Relaxed structures: Cmcm ZrSi2(010) on P-31m InSiTe3(0001)

10 cells of ZrSi2(010) on 3 of InSiTe3(0001), with [001] along [11-20]; the film is strained by −0.1% and −3.4% in the plane and +1.5% along its normal. The learned potential PET-MAD placed the film on the substrate, for up to three pairs of terminations. DFT then relaxed up to 6 Å on each side of the interface, with the rest of the substrate held and the rest of the film rigid, and the same atoms of each slab alone.

The interface (24 In, 104 Si, 72 Te and 40 Zr atoms), relaxed in r2SCAN+rVV10:
240
Lattice="7.0799 0 0 -3.54 18.3942 0 0 0 53.76" pbc="T T F"
Te 1.199 2.07 6.634
Te 4.736 4.049 6.631
Te 1.137 6.126 6.633
Te 4.739 8.202 6.634
Te 1.196 10.18 6.631
Te 4.677 12.258 6.633
Te 1.199 14.333 6.634
Te -2.344 16.312 6.631
Te 1.137 18.389 6.633
Si 3.537 6.126 7.372
Si -0.003 12.258 7.372
Si 3.537 18.389 7.372
In 3.541 2.046 8.522
In 0.002 4.087 8.522
In 0.001 8.178 8.522
In 3.542 10.218 8.522
In 3.541 14.309 8.522
In 0.002 16.35 8.522
Si 0 0 9.671
Si 3.54 6.132 9.671
Si 0 12.263 9.671
Te 2.398 0 10.411
Te 5.881 2.077 10.411
Te 2.341 4.055 10.411
Te -1.142 6.131 10.411
Te 2.341 8.208 10.411
Te -1.199 10.186 10.411
Te 2.398 12.263 10.411
Te -1.199 14.339 10.411
Te 2.341 16.317 10.411
Te 4.682 0 13.822
Te 1.199 2.077 13.822
Te 4.739 4.055 13.822
Te 1.142 6.131 13.822
Te 4.739 8.208 13.822
Te 1.199 10.186 13.822
Te 4.682 12.263 13.822
Te 1.199 14.339 13.822
Te -2.341 16.317 13.822
Si 0 0 14.564
Si 3.54 6.131 14.564
Si 0 12.263 14.564
In 3.54 2.044 15.72
In 0 4.088 15.72
In 0 8.175 15.72
In 3.54 10.219 15.72
In 3.54 14.307 15.72
In 0 16.35 15.72
Si 0 0 16.875
Si 3.54 6.131 16.875
Si 0 12.263 16.875
Te 2.398 0 17.617
Te 5.881 2.077 17.617
Te 2.341 4.055 17.617
Te -1.142 6.131 17.617
Te 2.341 8.208 17.617
Te -1.199 10.186 17.617
Te 2.398 12.263 17.617
Te -1.199 14.339 17.617
Te 2.341 16.317 17.617
Te 4.682 0 21.028
Te 1.199 2.077 21.028
Te 4.739 4.055 21.028
Te 1.142 6.131 21.028
Te 4.739 8.208 21.028
Te 1.199 10.186 21.028
Te 4.682 12.263 21.028
Te 1.199 14.339 21.028
Te -2.341 16.317 21.028
Si 0 0 21.77
Si 3.54 6.131 21.77
Si 0 12.263 21.77
In 3.54 2.044 22.926
In 0 4.088 22.926
In 0 8.175 22.926
In 3.54 10.219 22.926
In 3.54 14.307 22.926
In 0 16.35 22.926
Si 0 0 24.082
Si 3.54 6.131 24.082
Si 0 12.263 24.082
Te 2.398 0 24.824
Te 5.881 2.077 24.824
Te 2.341 4.055 24.824
Te -1.142 6.131 24.824
Te 2.341 8.208 24.824
Te -1.199 10.186 24.824
Te 2.398 12.263 24.824
Te -1.199 14.339 24.824
Te 2.341 16.317 24.824
Te 1.151 6.127 27.786
Te 4.646 4.042 27.943
Te 4.643 8.211 27.942
Te 1.194 1.976 28.234
Te 1.195 10.273 28.232
Te -2.084 12.256 28.398
Te 1.298 14.072 28.415
Te -2.243 16.576 28.415
Te 1.454 18.387 28.4
Si 3.491 6.125 28.714
Si 0.156 0.139 29.598
Si 0.159 12.111 29.594
In -0.039 4.226 29.674
In -0.044 8.025 29.677
In 3.54 2.064 29.925
In 3.539 10.186 29.924
In 3.753 14.351 29.945
In 0.209 16.294 29.948
Si 3.428 6.125 31.027
Te 2.155 4.106 31.792
Te 2.155 8.142 31.796
Te 5.643 2.538 31.934
Te -1.437 9.717 31.936
Si 0.1 0.385 32.018
Si 0.106 11.864 32.014
Te 3.068 12.263 32.039
Te -0.475 18.38 32.037
Te 5.745 6.124 32.069
Te -0.55 14.468 32.103
Te 2.993 16.165 32.104
Zr 4.989 0.572 34.27
Zr 5.05 4.225 34.295
Zr 5.049 8.025 34.291
Zr -2.095 11.676 34.275
Zr 1.472 0.558 34.388
Zr 1.472 11.689 34.385
Zr -2.102 15.344 34.408
Zr 1.436 15.298 34.407
Zr 1.484 4.277 34.55
Zr 1.484 7.973 34.553
Si -0.276 2.406 35.092
Si 3.249 2.411 35.107
Si -0.289 6.125 35.083
Si 3.274 6.124 35.054
Si -0.278 9.844 35.089
Si 3.248 9.838 35.112
Si 3.249 13.507 35.14
Si -0.289 17.137 35.139
Si -0.327 13.472 35.182
Si 3.212 17.169 35.181
Si 1.479 2.432 36.698
Si 5.03 2.42 36.655
Si 1.497 6.125 36.685
Si 5.024 6.125 36.656
Si 1.478 9.816 36.698
Si 5.03 9.83 36.656
Si -2.081 13.495 36.728
Si 1.48 13.488 36.712
Si 1.46 17.147 36.728
Si -2.06 17.156 36.713
Zr -0.301 4.277 37.541
Zr 3.271 4.274 37.539
Zr -0.302 7.972 37.541
Zr 3.272 7.974 37.54
Zr 3.252 0.602 37.55
Zr 6.787 0.595 37.558
Zr 3.252 11.647 37.553
Zr -0.293 11.654 37.559
Zr -0.296 15.319 37.564
Zr 3.244 15.325 37.565
Si 1.48 0.606 39.728
Si 5.019 0.606 39.728
Si -0.29 2.446 39.701
Si 3.25 2.446 39.701
Si 1.479 4.285 39.728
Si 5.019 4.285 39.728
Si -0.29 6.125 39.701
Si 3.25 6.125 39.701
Si 1.479 7.964 39.728
Si 5.019 7.964 39.728
Si -0.29 9.804 39.701
Si 3.25 9.804 39.701
Si -2.06 11.643 39.728
Si 1.479 11.643 39.728
Si -0.29 13.482 39.701
Si 3.25 13.482 39.701
Si -2.06 15.321 39.728
Si 1.479 15.321 39.728
Si -0.29 17.161 39.701
Si 3.25 17.161 39.701
Zr 1.479 2.446 41.872
Zr 5.019 2.446 41.872
Zr 1.479 6.124 41.872
Zr 5.019 6.124 41.872
Zr 1.479 9.803 41.872
Zr 5.019 9.803 41.872
Zr -2.061 13.482 41.872
Zr 1.479 13.482 41.872
Zr -2.061 17.161 41.872
Zr 1.479 17.161 41.872
Si 3.249 0.606 42.693
Si 6.789 0.606 42.693
Si -0.291 4.285 42.693
Si 3.249 4.285 42.693
Si -0.291 7.964 42.693
Si 3.249 7.964 42.693
Si -0.291 11.643 42.693
Si 3.249 11.643 42.693
Si -0.291 15.322 42.693
Si 3.249 15.322 42.693
Si 1.478 0.603 44.27
Si 5.018 0.603 44.27
Si 1.478 4.282 44.27
Si 5.018 4.282 44.27
Si 1.478 7.961 44.27
Si 5.018 7.961 44.27
Si -2.062 11.64 44.27
Si 1.478 11.64 44.27
Si -2.062 15.319 44.27
Si 1.478 15.319 44.27
Zr -0.291 2.442 45.02
Zr 3.249 2.442 45.02
Zr -0.291 6.12 45.02
Zr 3.249 6.12 45.02
Zr -0.291 9.799 45.02
Zr 3.249 9.799 45.02
Zr -0.291 13.478 45.02
Zr 3.249 13.478 45.02
Zr -0.291 17.157 45.02
Zr 3.249 17.157 45.02
Si 3.25 0.607 47.21
Si 6.789 0.607 47.21
Si 1.475 2.441 47.23
Si 5.015 2.441 47.23
Si -0.29 4.286 47.21
Si 3.25 4.286 47.21
Si 1.475 6.119 47.23
Si 5.015 6.119 47.23
Si -0.29 7.965 47.21
Si 3.25 7.965 47.21
Si 1.475 9.798 47.23
Si 5.015 9.798 47.23
Si -0.29 11.643 47.21
Si 3.25 11.643 47.21
Si -2.065 13.477 47.23
Si 1.475 13.477 47.23
Si -0.29 15.322 47.21
Si 3.25 15.322 47.21
Si -2.065 17.156 47.23
Si 1.476 17.156 47.23

The strained slab of Cmcm ZrSi2(010) alone (80 Si and 40 Zr atoms), relaxed in r2SCAN+rVV10:
120
Lattice="7.0799 0 0 -3.54 18.3942 0 0 0 26.88" pbc="T T F"
Si 3.305 2.436 6.799
Si -0.236 13.496 6.801
Si 3.305 17.163 6.794
Si -0.235 6.118 6.855
Si 3.304 9.814 6.854
Zr 1.533 0.605 7.608
Zr 5.076 0.605 7.609
Zr 1.542 4.276 7.615
Zr 5.067 4.277 7.613
Zr 1.534 7.966 7.619
Zr 5.074 7.966 7.62
Zr -1.998 11.656 7.614
Zr 1.527 11.655 7.615
Zr -2.008 15.327 7.61
Zr 1.536 15.328 7.608
Si -0.236 2.444 8.43
Si 3.304 6.124 8.427
Si -0.236 9.808 8.427
Si 3.304 13.488 8.43
Si -0.236 17.163 8.43
Si 1.309 6.125 9.646
Si 5.299 6.125 9.647
Si 1.76 9.807 9.647
Si 4.849 9.807 9.646
Si 1.757 2.446 9.651
Si 4.851 2.445 9.651
Si -1.783 13.487 9.651
Si 1.311 13.487 9.651
Si -2.229 17.163 9.65
Si 1.757 17.164 9.65
Zr 3.304 0.494 10.695
Zr 6.844 0.721 10.696
Zr -0.236 4.171 10.694
Zr 3.304 4.4 10.696
Zr 3.304 7.851 10.694
Zr -0.235 8.081 10.694
Zr -0.236 11.532 10.696
Zr 3.305 11.761 10.694
Zr 3.304 15.211 10.696
Zr -0.235 15.438 10.695
Si -0.236 2.448 12.848
Si 3.304 2.448 12.848
Si -0.236 6.127 12.848
Si 3.304 6.127 12.848
Si -0.236 9.806 12.848
Si 3.304 9.806 12.848
Si -0.236 13.485 12.848
Si 3.304 13.485 12.848
Si -0.236 17.163 12.848
Si 3.304 17.163 12.848
Si 1.534 0.608 12.876
Si 5.074 0.608 12.876
Si 1.534 4.287 12.876
Si 5.074 4.287 12.876
Si 1.534 7.966 12.876
Si 5.074 7.966 12.876
Si -2.006 11.645 12.876
Si 1.534 11.645 12.876
Si -2.006 15.323 12.876
Si 1.534 15.323 12.876
Zr 1.534 2.448 15.02
Zr 5.074 2.448 15.02
Zr 1.534 6.127 15.02
Zr 5.074 6.127 15.02
Zr 1.534 9.805 15.02
Zr 5.074 9.805 15.02
Zr -2.006 13.484 15.02
Zr 1.534 13.484 15.02
Zr -2.006 17.163 15.02
Zr 1.534 17.163 15.02
Si 3.303 0.608 15.84
Si 6.843 0.608 15.84
Si -0.237 4.287 15.84
Si 3.303 4.287 15.84
Si -0.237 7.966 15.84
Si 3.303 7.966 15.84
Si -0.237 11.645 15.84
Si 3.303 11.645 15.84
Si -0.237 15.324 15.84
Si 3.303 15.324 15.84
Si 1.532 0.606 17.417
Si 5.072 0.606 17.417
Si 1.532 4.284 17.417
Si 5.072 4.284 17.417
Si 1.532 7.963 17.417
Si 5.072 7.963 17.417
Si -2.007 11.642 17.417
Si 1.532 11.642 17.417
Si -2.008 15.321 17.417
Si 1.532 15.321 17.417
Zr -0.237 2.444 18.168
Zr 3.303 2.444 18.168
Zr -0.237 6.122 18.168
Zr 3.303 6.122 18.168
Zr -0.237 9.801 18.168
Zr 3.303 9.801 18.168
Zr -0.237 13.48 18.168
Zr 3.303 13.48 18.168
Zr -0.237 17.159 18.168
Zr 3.303 17.159 18.168
Si 3.304 0.609 20.357
Si 6.844 0.609 20.357
Si 1.53 2.443 20.378
Si 5.07 2.443 20.378
Si -0.236 4.288 20.357
Si 3.304 4.288 20.357
Si 1.53 6.121 20.378
Si 5.07 6.121 20.378
Si -0.236 7.967 20.357
Si 3.304 7.967 20.357
Si 1.53 9.8 20.378
Si 5.07 9.8 20.378
Si -0.236 11.646 20.357
Si 3.304 11.646 20.357
Si -2.01 13.479 20.378
Si 1.53 13.479 20.378
Si -0.236 15.325 20.357
Si 3.304 15.325 20.357
Si -2.01 17.158 20.378
Si 1.53 17.158 20.378

The interface (24 In, 104 Si, 72 Te and 40 Zr atoms), relaxed in r2SCAN+rVV10:
240
Lattice="7.0799 0 0 -3.54 18.3942 0 0 0 53.76" pbc="T T F"
Te 1.199 2.07 6.529
Te 4.736 4.049 6.526
Te 1.137 6.126 6.528
Te 4.739 8.202 6.529
Te 1.196 10.18 6.526
Te 4.677 12.258 6.528
Te 1.199 14.333 6.529
Te -2.344 16.312 6.526
Te 1.137 18.389 6.528
Si 3.537 6.126 7.267
Si -0.003 12.258 7.267
Si 3.537 18.389 7.267
In 3.541 2.046 8.417
In 0.002 4.087 8.417
In 0.001 8.178 8.417
In 3.542 10.218 8.417
In 3.541 14.309 8.417
In 0.002 16.35 8.417
Si 0 0 9.566
Si 3.54 6.132 9.566
Si 0 12.263 9.566
Te 2.398 0 10.306
Te 5.881 2.077 10.306
Te 2.341 4.055 10.306
Te -1.142 6.131 10.306
Te 2.341 8.208 10.306
Te -1.199 10.186 10.306
Te 2.398 12.263 10.306
Te -1.199 14.339 10.306
Te 2.341 16.317 10.306
Te 4.682 0 13.717
Te 1.199 2.077 13.717
Te 4.739 4.055 13.717
Te 1.142 6.131 13.717
Te 4.739 8.208 13.717
Te 1.199 10.186 13.717
Te 4.682 12.263 13.717
Te 1.199 14.339 13.717
Te -2.341 16.317 13.717
Si 0 0 14.459
Si 3.54 6.131 14.459
Si 0 12.263 14.459
In 3.54 2.044 15.615
In 0 4.088 15.615
In 0 8.175 15.615
In 3.54 10.219 15.615
In 3.54 14.307 15.615
In 0 16.35 15.615
Si 0 0 16.77
Si 3.54 6.131 16.77
Si 0 12.263 16.77
Te 2.398 0 17.513
Te 5.881 2.077 17.513
Te 2.341 4.055 17.513
Te -1.142 6.131 17.513
Te 2.341 8.208 17.513
Te -1.199 10.186 17.513
Te 2.398 12.263 17.513
Te -1.199 14.339 17.513
Te 2.341 16.317 17.513
Te 4.682 0 20.923
Te 1.199 2.077 20.923
Te 4.739 4.055 20.923
Te 1.142 6.131 20.923
Te 4.739 8.208 20.923
Te 1.199 10.186 20.923
Te 4.682 12.263 20.923
Te 1.199 14.339 20.923
Te -2.341 16.317 20.923
Si 0 0 21.665
Si 3.54 6.131 21.665
Si 0 12.263 21.665
In 3.54 2.044 22.821
In 0 4.088 22.821
In 0 8.175 22.821
In 3.54 10.219 22.821
In 3.54 14.307 22.821
In 0 16.35 22.821
Si 0 0 23.977
Si 3.54 6.131 23.977
Si 0 12.263 23.977
Te 2.398 0 24.719
Te 5.881 2.077 24.719
Te 2.341 4.055 24.719
Te -1.142 6.131 24.719
Te 2.341 8.208 24.719
Te -1.199 10.186 24.719
Te 2.398 12.263 24.719
Te -1.199 14.339 24.719
Te 2.341 16.317 24.719
Te 4.579 0.041 27.923
Te 1.061 2.047 27.87
Te 4.623 4.088 27.979
Te -2.462 16.448 28.036
Te -2.127 12.325 28.073
Te 1.23 14.307 28.145
Te 1.273 6.085 28.168
Te 4.77 7.971 28.193
Te 1.283 10.324 28.201
Si 6.912 0.085 28.842
Si 3.571 5.979 29.239
Si 0.129 12.338 29.249
In 3.334 2.037 29.704
In -0.166 4.018 29.737
In 3.86 10.21 29.748
In 0.179 8.199 29.832
In 3.594 14.288 29.786
In -0.088 16.429 29.827
Si 6.842 0.206 31.166
Si 3.558 5.799 31.621
Si 0.022 12.403 31.643
Te 1.933 3.726 31.716
Te 2.72 12.023 31.662
Te -1.079 10.126 31.839
Te -1.437 14.553 31.807
Te -1.38 18.374 31.846
Te 5.462 2.25 31.86
Te -0.868 6.394 31.87
Te 2.508 8.112 31.969
Te 2.115 16.543 32.111
Si 3.838 5.197 33.91
Si 0.274 5.207 34.025
Si 0.278 12.545 34.009
Si 3.766 12.512 33.981
Si 3.843 1.48 34.189
Si 3.818 8.831 34.175
Si 3.797 16.186 34.221
Si 0.256 1.501 34.505
Si 0.286 8.866 34.488
Si 0.249 16.157 34.518
Zr 2.054 3.372 34.8
Zr -1.503 10.703 34.842
Zr -1.54 14.323 34.832
Zr 5.574 3.358 34.859
Zr 2.071 7.012 34.904
Zr 5.606 6.994 34.9
Zr 2.059 10.714 34.935
Zr 2.032 17.998 34.939
Zr -1.501 18.055 34.865
Zr 2.037 14.324 34.962
Si 2.038 1.5 36.996
Si 5.573 1.516 37.007
Si 0.276 3.344 37.031
Si 3.81 3.341 37.029
Si 2.038 5.161 36.985
Si 5.585 5.185 37.001
Si 2.035 8.839 37.023
Si -1.509 8.856 37.012
Si -1.515 12.52 36.996
Si 2.033 12.509 37.027
Si -1.515 16.196 37.004
Si 2.032 16.2 37.031
Si 0.269 7.006 37.055
Si 3.808 7.006 37.051
Si 0.259 10.688 37.054
Si 3.809 10.687 37.052
Si 0.251 14.357 37.058
Si 3.805 14.351 37.057
Si -3.275 18.05 37.056
Si 0.261 18.05 37.057
Zr 0.265 1.491 39.214
Zr 3.805 1.491 39.214
Zr 0.265 5.169 39.214
Zr 3.805 5.169 39.214
Zr 0.265 8.848 39.214
Zr 3.805 8.848 39.214
Zr 0.265 12.527 39.214
Zr 3.805 12.527 39.214
Zr 0.265 16.206 39.214
Zr 3.805 16.206 39.214
Si 2.034 3.33 40.035
Si 5.574 3.33 40.035
Si 2.034 7.009 40.035
Si 5.574 7.009 40.035
Si -1.506 10.688 40.035
Si 2.034 10.688 40.035
Si -1.506 14.367 40.035
Si 2.034 14.367 40.035
Si -1.506 18.045 40.035
Si 2.034 18.045 40.035
Si 0.264 3.33 41.593
Si 3.804 3.33 41.593
Si 0.264 7.009 41.593
Si 3.804 7.009 41.593
Si 0.264 10.688 41.593
Si 3.804 10.688 41.593
Si 0.264 14.367 41.593
Si 3.804 14.367 41.593
Si -3.276 18.046 41.593
Si 0.264 18.046 41.593
Zr 2.035 1.491 42.414
Zr 5.575 1.491 42.414
Zr 2.035 5.17 42.414
Zr 5.575 5.17 42.414
Zr -1.505 8.848 42.414
Zr 2.035 8.848 42.414
Zr -1.505 12.527 42.414
Zr 2.035 12.527 42.414
Zr -1.505 16.206 42.414
Zr 2.035 16.206 42.414
Si 0.265 1.491 44.588
Si 3.804 1.491 44.588
Si 2.035 3.33 44.552
Si 5.575 3.33 44.552
Si 0.265 5.17 44.588
Si 3.804 5.17 44.588
Si 2.035 7.009 44.552
Si 5.575 7.009 44.552
Si 0.265 8.848 44.588
Si 3.804 8.848 44.588
Si -1.505 10.688 44.552
Si 2.035 10.688 44.552
Si 0.265 12.527 44.588
Si 3.804 12.527 44.588
Si -1.505 14.367 44.552
Si 2.035 14.367 44.552
Si 0.265 16.206 44.588
Si 3.804 16.206 44.588
Si -1.505 18.046 44.552
Si 2.035 18.046 44.552
Zr 0.264 3.328 46.691
Zr 3.803 3.328 46.691
Zr 0.264 7.007 46.691
Zr 3.803 7.007 46.691
Zr 0.264 10.686 46.691
Zr 3.803 10.686 46.691
Zr 0.264 14.365 46.691
Zr 3.803 14.365 46.691
Zr -3.276 18.043 46.691
Zr 0.264 18.043 46.691
Si 2.033 1.488 47.345
Si 5.573 1.488 47.345
Si 2.033 5.167 47.345
Si 5.573 5.167 47.345
Si -1.507 8.846 47.345
Si 2.033 8.846 47.345
Si -1.507 12.524 47.345
Si 2.033 12.524 47.345
Si -1.507 16.203 47.345
Si 2.033 16.203 47.345

The strained slab of Cmcm ZrSi2(010) alone (80 Si and 40 Zr atoms), relaxed in r2SCAN+rVV10:
120
Lattice="7.0799 0 0 -3.54 18.3942 0 0 0 26.88" pbc="T T F"
Si 0.265 1.495 6.959
Si 3.805 1.495 6.959
Si 0.265 5.174 6.959
Si 3.805 5.174 6.959
Si 0.265 8.853 6.959
Si 3.805 8.853 6.959
Si 0.265 12.532 6.959
Si 3.805 12.532 6.959
Si 0.265 16.211 6.959
Si 3.805 16.211 6.959
Zr 2.035 3.335 7.524
Zr 5.575 3.335 7.524
Zr 2.035 7.014 7.524
Zr 5.575 7.014 7.524
Zr -1.505 10.693 7.524
Zr 2.035 10.693 7.524
Zr -1.505 14.371 7.524
Zr 2.035 14.371 7.524
Zr -1.505 18.05 7.524
Zr 2.035 18.05 7.524
Si 2.036 1.496 9.657
Si 5.576 1.496 9.657
Si 0.265 3.335 9.685
Si 3.805 3.335 9.685
Si 2.036 5.175 9.657
Si 5.576 5.175 9.657
Si 0.265 7.014 9.685
Si 3.805 7.014 9.685
Si -1.504 8.853 9.657
Si 2.036 8.853 9.657
Si 0.265 10.693 9.685
Si 3.805 10.693 9.685
Si -1.504 12.532 9.657
Si 2.036 12.532 9.657
Si 0.265 14.372 9.685
Si 3.805 14.372 9.685
Si -1.504 16.211 9.657
Si 2.036 16.211 9.657
Si -3.275 18.05 9.685
Si 0.265 18.05 9.685
Zr 0.267 1.496 11.84
Zr 3.807 1.496 11.84
Zr 0.267 5.175 11.84
Zr 3.807 5.175 11.84
Zr 0.267 8.854 11.84
Zr 3.807 8.854 11.84
Zr 0.267 12.533 11.84
Zr 3.807 12.533 11.84
Zr 0.267 16.211 11.84
Zr 3.807 16.211 11.84
Si 2.037 3.335 12.66
Si 5.577 3.335 12.66
Si 2.037 7.014 12.66
Si 5.577 7.014 12.66
Si -1.503 10.693 12.66
Si 2.037 10.693 12.66
Si -1.503 14.372 12.66
Si 2.037 14.372 12.66
Si -1.503 18.051 12.66
Si 2.037 18.051 12.66
Si 0.267 3.336 14.219
Si 3.807 3.336 14.219
Si 0.267 7.014 14.219
Si 3.807 7.014 14.219
Si 0.267 10.693 14.219
Si 3.807 10.693 14.219
Si 0.267 14.372 14.219
Si 3.807 14.372 14.219
Si -3.273 18.051 14.219
Si 0.267 18.051 14.219
Zr 2.037 1.496 15.04
Zr 5.577 1.496 15.04
Zr 2.037 5.175 15.04
Zr 5.577 5.175 15.04
Zr -1.503 8.854 15.04
Zr 2.037 8.854 15.04
Zr -1.503 12.533 15.04
Zr 2.037 12.533 15.04
Zr -1.503 16.211 15.04
Zr 2.037 16.211 15.04
Si 0.267 1.496 17.214
Si 3.807 1.496 17.214
Si 2.037 3.336 17.178
Si 5.577 3.336 17.178
Si 0.267 5.175 17.214
Si 3.807 5.175 17.214
Si 2.037 7.014 17.178
Si 5.577 7.014 17.178
Si 0.267 8.854 17.214
Si 3.807 8.854 17.214
Si -1.503 10.693 17.178
Si 2.037 10.693 17.178
Si 0.267 12.533 17.214
Si 3.807 12.533 17.214
Si -1.503 14.372 17.178
Si 2.037 14.372 17.178
Si 0.267 16.211 17.214
Si 3.807 16.211 17.214
Si -1.503 18.051 17.178
Si 2.037 18.051 17.178
Zr 0.266 3.333 19.317
Zr 3.806 3.333 19.317
Zr 0.266 7.012 19.317
Zr 3.806 7.012 19.317
Zr 0.266 10.691 19.317
Zr 3.806 10.691 19.317
Zr 0.266 14.37 19.317
Zr 3.806 14.37 19.317
Zr -3.274 18.049 19.317
Zr 0.266 18.049 19.317
Si 2.036 1.493 19.97
Si 5.576 1.493 19.97
Si 2.036 5.172 19.97
Si 5.576 5.172 19.97
Si -1.504 8.851 19.97
Si 2.036 8.851 19.97
Si -1.504 12.53 19.97
Si 2.036 12.53 19.97
Si -1.504 16.209 19.97
Si 2.036 16.209 19.97
